Relaxed structures from a DFT study of these cases:
- I in place of one Rh atom 0.2 Å below the Al/Rh-terminated RhAl(110) surface
- I in place of one Rh atom 2.3 Å below the Al/Rh-terminated RhAl(110) surface
- I in place of one Rh atom 4.3 Å below the Al/Rh-terminated RhAl(110) surface

They can include metastable forms, forms that only their symmetry keeps from distorting, and reference structures, such as a clean host or a free molecule. Many lattices were held, and may come from another functional. Learned potentials proposed many of the starting structures, and made any amorphous part.

A slab (36 Al, 1 I and 35 Rh atoms), relaxed in rev-vdW-DF2 with the first 24 atoms held:
72
Lattice="8.9631 0 0 -2.9877 8.4505 0 0 0 24.1" pbc="T T F"
Rh 4.482 0 5.5
Al 1.992 0.704 5.5
Rh -0.498 1.408 5.5
Al 5.975 2.113 5.5
Rh 3.486 2.817 5.5
Al 0.996 3.521 5.5
Rh -1.494 4.225 5.5
Al 4.979 4.929 5.5
Rh 2.49 5.634 5.5
Al 0 6.338 5.5
Rh -2.49 7.042 5.5
Al 3.984 7.746 5.5
Al 0 0 7.613
Rh 6.473 0.704 7.613
Al 3.984 1.408 7.613
Rh 1.494 2.113 7.613
Al -0.996 2.817 7.613
Rh 5.477 3.521 7.613
Al 2.988 4.225 7.613
Rh 0.498 4.929 7.613
Al -1.992 5.634 7.613
Rh 4.482 6.338 7.613
Al 1.992 7.042 7.613
Rh -0.498 7.746 7.613
Al 1.991 0.706 9.716
Rh 8.463 1.409 9.721
Al 5.974 2.112 9.71
Rh 3.483 2.817 9.716
Al 0.995 3.522 9.717
Rh -1.492 4.226 9.725
Al 4.98 4.93 9.709
Rh 2.489 5.634 9.726
Al 0.001 6.335 9.715
Rh -2.486 7.042 9.715
Al 3.985 7.746 9.71
Rh 1.494 8.45 9.719
Al 0.007 0.001 11.831
Rh 6.472 0.704 11.821
Al 3.978 1.405 11.831
Rh 1.495 2.118 11.827
Al -0.995 2.824 11.841
Rh 5.47 3.519 11.817
Al 2.98 4.229 11.84
Rh 0.496 4.929 11.838
Al -1.99 5.633 11.839
Rh 4.489 6.34 11.818
Al 1.992 7.039 11.841
Rh -0.497 7.741 11.818
Rh -0.486 1.422 13.89
Rh 3.476 2.821 13.899
Rh -1.471 4.242 13.925
Rh 2.454 5.63 13.924
Rh -2.482 7.044 13.904
Rh 1.481 8.445 13.901
Al 1.995 0.693 13.955
Al 5.968 2.107 13.95
Al 0.982 3.565 14.049
Al 4.975 4.928 13.953
Al 0.006 6.309 14.016
Al 3.995 7.751 13.953
Rh 6.477 0.701 15.949
Rh 1.508 2.078 15.94
Rh 5.525 3.516 15.948
Rh 4.438 6.327 15.945
Rh -0.486 7.703 15.986
Al 7.967 2.766 16.076
Al 3.051 4.185 16.083
Al 6.879 5.643 16.116
Al 2.036 7.085 16.115
Al 4.014 1.407 16.153
Al 5.951 8.422 16.155
I 0.116 5.994 18.054

A slab (36 Al, 1 I and 35 Rh atoms), relaxed in rev-vdW-DF2 with the first 24 atoms held:
72
Lattice="8.9631 0 0 -2.9877 8.4505 0 0 0 24.1" pbc="T T F"
Rh 4.482 0 5.5
Al 1.992 0.704 5.5
Rh -0.498 1.408 5.5
Al 5.975 2.113 5.5
Rh 3.486 2.817 5.5
Al 0.996 3.521 5.5
Rh -1.494 4.225 5.5
Al 4.979 4.929 5.5
Rh 2.49 5.634 5.5
Al 0 6.338 5.5
Rh -2.49 7.042 5.5
Al 3.984 7.746 5.5
Al 0 0 7.613
Rh 6.473 0.704 7.613
Al 3.984 1.408 7.613
Rh 1.494 2.113 7.613
Al -0.996 2.817 7.613
Rh 5.477 3.521 7.613
Al 2.988 4.225 7.613
Rh 0.498 4.929 7.613
Al -1.992 5.634 7.613
Rh 4.482 6.338 7.613
Al 1.992 7.042 7.613
Rh -0.498 7.746 7.613
Rh 4.479 0.005 9.722
Al 1.998 0.707 9.721
Rh -0.498 1.408 9.729
Al 5.969 2.109 9.721
Rh 3.489 2.812 9.721
Al 0.988 3.523 9.716
Rh 7.444 4.215 9.706
Al 4.981 4.935 9.716
Rh 2.49 5.634 9.722
Al -0.001 6.332 9.716
Rh -2.464 7.052 9.706
Al 3.991 7.745 9.716
Al 0.012 0.003 11.832
Rh 6.463 0.697 11.839
Rh 1.504 2.12 11.838
Al 7.955 2.813 11.832
Rh 5.469 3.522 11.848
Al 2.988 4.229 11.814
Rh 0.487 4.925 11.816
Al -1.991 5.634 11.827
Rh 4.493 6.343 11.816
Al 1.991 7.038 11.816
Rh -0.489 7.746 11.848
Al 3.984 1.409 11.893
Rh 8.464 1.407 13.915
Rh 3.47 2.861 13.933
Rh -1.458 4.206 13.915
Rh 6.439 7.062 13.916
Rh 1.508 8.411 13.932
Al 2.005 0.711 14.01
Al 5.962 2.107 14.01
Al 0.918 3.406 13.99
Al 5.143 4.904 13.993
Al -0.16 6.364 13.993
Al 4.059 7.858 13.99
I 2.492 5.627 14.535
Rh 6.47 0.7 16.027
Rh 1.496 2.117 16.027
Rh 5.468 3.52 16.021
Rh -0.487 7.748 16.02
Rh 0.482 4.927 16.067
Rh 4.498 6.339 16.067
Al 3.984 1.409 16.188
Al 7.956 2.818 16.221
Al -1.991 5.634 16.22
Al -2.977 8.448 16.22
Al 3.068 3.988 16.844
Al 1.912 7.278 16.838

A slab (36 Al, 1 I and 35 Rh atoms), relaxed in rev-vdW-DF2 with the first 24 atoms held:
72
Lattice="8.9631 0 0 -2.9877 8.4505 0 0 0 24.1" pbc="T T F"
Rh 4.482 0 5.5
Al 1.992 0.704 5.5
Rh -0.498 1.408 5.5
Al 5.975 2.113 5.5
Rh 3.486 2.817 5.5
Al 0.996 3.521 5.5
Rh -1.494 4.225 5.5
Al 4.979 4.929 5.5
Rh 2.49 5.634 5.5
Al 0 6.338 5.5
Rh -2.49 7.042 5.5
Al 3.984 7.746 5.5
Al 0 0 7.613
Rh 6.473 0.704 7.613
Al 3.984 1.408 7.613
Rh 1.494 2.113 7.613
Al -0.996 2.817 7.613
Rh 5.477 3.521 7.613
Al 2.988 4.225 7.613
Rh 0.498 4.929 7.613
Al -1.992 5.634 7.613
Rh 4.482 6.338 7.613
Al 1.992 7.042 7.613
Rh -0.498 7.746 7.613
Al 1.997 0.706 9.716
Rh 8.46 1.405 9.722
Al 5.97 2.109 9.715
Rh 3.49 2.825 9.726
Al 0.996 3.52 9.704
Rh 7.455 4.219 9.705
Al 4.979 4.933 9.709
Rh 2.491 5.634 9.733
Al 0 6.337 9.708
Rh -2.476 7.047 9.713
Al 3.984 7.746 9.713
Rh 1.492 8.446 9.729
Al 0.008 0 11.836
Rh 6.461 0.694 11.833
Al 3.977 1.413 11.833
Rh 1.492 2.123 11.805
Al 7.962 2.819 11.826
Rh 5.481 3.534 11.827
Rh 0.497 4.924 11.801
Al -1.989 5.63 11.834
Rh 4.488 6.341 11.819
Rh -0.494 7.734 11.832
Al 2.972 4.273 11.895
Al 2.007 6.993 11.885
Al 1.977 0.7 13.946
Rh -0.489 1.425 13.878
Rh 3.47 2.793 13.865
Rh -1.448 4.239 13.903
Rh 6.477 7.027 13.912
Al 3.95 7.697 13.949
Rh 1.472 8.423 13.887
Al 5.981 2.141 13.953
Al 1.068 3.589 13.957
Al 4.891 4.927 13.962
Al 0.085 6.288 13.95
Rh 6.439 0.702 15.92
Rh 5.526 3.586 15.941
Al 4.031 1.521 16.021
Rh 1.439 2.07 15.993
Rh 0.536 4.88 15.997
Rh 4.536 6.332 15.963
Rh -0.481 7.732 15.991
Al 5.902 8.448 16.007
Al 7.905 2.801 16.133
Al -1.915 5.618 16.097
Al 1.982 7.118 16.052
I 2.869 4.874 17.539
Al 2.012 0.676 17.866

A slab (36 Al, 1 I and 35 Rh atoms), relaxed in rev-vdW-DF2 with the first 24 atoms held:
72
Lattice="8.9631 0 0 -2.9877 8.4505 0 0 0 24.1" pbc="T T F"
Rh 4.482 0 5.5
Al 1.992 0.704 5.5
Rh -0.498 1.408 5.5
Al 5.975 2.113 5.5
Rh 3.486 2.817 5.5
Al 0.996 3.521 5.5
Rh -1.494 4.225 5.5
Al 4.979 4.929 5.5
Rh 2.49 5.634 5.5
Al 0 6.338 5.5
Rh -2.49 7.042 5.5
Al 3.984 7.746 5.5
Al 0 0 7.613
Rh 6.473 0.704 7.613
Al 3.984 1.408 7.613
Rh 1.494 2.113 7.613
Al -0.996 2.817 7.613
Rh 5.477 3.521 7.613
Al 2.988 4.225 7.613
Rh 0.498 4.929 7.613
Al -1.992 5.634 7.613
Rh 4.482 6.338 7.613
Al 1.992 7.042 7.613
Rh -0.498 7.746 7.613
Al 1.014 3.48 9.645
Al -0.018 6.379 9.644
Rh 4.471 0.005 9.748
Rh -0.487 1.404 9.748
Al 5.974 2.111 9.716
Rh 7.454 4.221 9.724
Al 4.979 4.929 9.712
Rh 2.505 5.639 9.724
Al 3.985 7.748 9.716
Al 1.992 0.704 9.766
Rh 3.489 2.81 9.75
Rh -2.493 7.049 9.751
Al 0.015 0.005 11.904
Rh 6.474 0.705 11.868
Al 3.969 1.403 11.904
Rh 1.495 2.134 11.893
Al 7.899 2.678 11.869
Rh 5.525 3.5 11.87
Al 3.167 4.175 11.871
Al 6.791 5.683 11.872
Rh 4.433 6.359 11.87
Al 2.062 7.183 11.869
Rh -0.498 7.721 11.894
I 0.497 4.933 12.129
Rh 4.473 0.006 13.983
Rh -0.49 1.403 13.983
Rh 3.488 2.813 13.982
Rh -1.463 4.241 13.957
Rh 2.458 5.619 13.957
Rh 6.471 7.047 13.982
Al 1.991 0.704 14.125
Al 5.988 2.122 14.06
Al 4.979 4.93 14.057
Al 3.971 7.738 14.06
Al 1.047 3.376 14.344
Al -0.052 6.485 14.346
Rh 6.473 0.704 16.044
Rh 5.483 3.529 16.044
Rh 4.475 6.33 16.044
Rh 1.518 2.049 16.224
Rh 0.498 4.929 16.164
Rh -0.523 7.811 16.225
Al 4.021 1.427 16.303
Al 7.958 2.81 16.316
Al 2.999 4.219 16.318
Al 6.959 5.64 16.318
Al 2 7.049 16.317
Al 5.938 8.432 16.303
